CaLaFe4Si4 (P4/mmm)

This crystal was derived from CaLaCo4Ge4 (P4/mmm; itself a constructed crystal) by replacing Co by Ru, then replacing Ru by Fe, then replacing Ge by Si.

Our DFT code relaxed the cell in r2SCAN, with our DFT code's soft PAW datasets, plane waves to 500 eV, Gaussian smearing of 0.1 eV. A copy was also relaxed with the hybrid HSE06 (our DFT code) and PBEsol (our DFT code).

Computing times, on virtual CPUs of a shared AMD EPYC server
Method | k-points | One run
r2SCAN (our DFT code) | 9×9×4 | 68 s on 1 CPU
PBEsol (our DFT code) | 9×9×4 | 42 s on 1 CPU
MS-PBEl (VASP) | 9×9×4 | not given
r2SCAN (our DFT code, second run) | 9×9×4 | 43 s on 1 CPU
HSE06 (our DFT code) | 9×9×4 | 40 s on 8 CPUs
PBEsol+DMFT (w2dynamics) | 8×8×4 | not given
One run is the wall time to compute the 10-atom cell from scratch, at fixed geometry with those k-points, plus any analysis of its bands, orbitals and charges, which differs between methods. DMFT's k-points and times are for primitive cells, which can have fewer atoms, and one run covers its bands and all the iterations of its loop.

The properties listed below are for a state with no moment on Fe. HSE06 tends to make a metal's bands too wide and its moments too large, so a GGA is often nearer to measurement. The density of states is a broadened average over interpolated bands, and can be 20% or more from the value at the Fermi level itself.

data_CaLaFe4Si4
_symmetry_space_group_name_H-M 'P4/mmm'
_symmetry_Int_Tables_number 123
_cell_length_a 4.007
_cell_length_b 4.007
_cell_length_c 9.81
_cell_angle_alpha 90
_cell_angle_beta 90
_cell_angle_gamma 90
loop_
_atom_site_label
_atom_site_fract_x
_atom_site_fract_y
_atom_site_fract_z
Ca1 0 0 0
Fe1 0 0.5 0.2449
Si1 0 0 0.3479
Si2 0.5 0.5 0.1398
La1 0.5 0.5 0.5

Property | Method and value
Formation energy (eV/atom) | r2SCAN gives −0.331, HSE06 gives −0.017, PBEsol gives −0.588
Volume per atom (Å³) | r2SCAN gives 15.75, HSE06 gives 15.65, PBEsol gives 15.33
Bulk modulus (GPa) | r2SCAN gives 109, PBEsol gives 120
Density of states at E_F (states/eV per atom) | r2SCAN gives 0.72, HSE06 gives 0.30, PBEsol gives 0.82
Shear modulus (GPa) | r2SCAN gives 74, PBEsol gives 73
Debye temperature from elasticity (K) | r2SCAN gives 487, PBEsol gives 481

It has no band gap in r2SCAN, and the states at the Fermi level are mainly Fe d. It has none in HSE06 either. The machine-learned potential SevenNet-0 disagrees on the shear modulus, giving 46 GPa. Dynamical mean-field theory (PBEsol+DMFT in w2dynamics; U = 6.6 eV and J = 0.82 eV on Fe d; no 4f states) describes the paramagnet at 600 K. Such results depend on U and J. The paramagnet is a Fermi liquid. It has a mass enhancement of 1.4 and no large unscreened d moment.

At 0 K, PBEsol finds no imaginary vibration at the zone centre.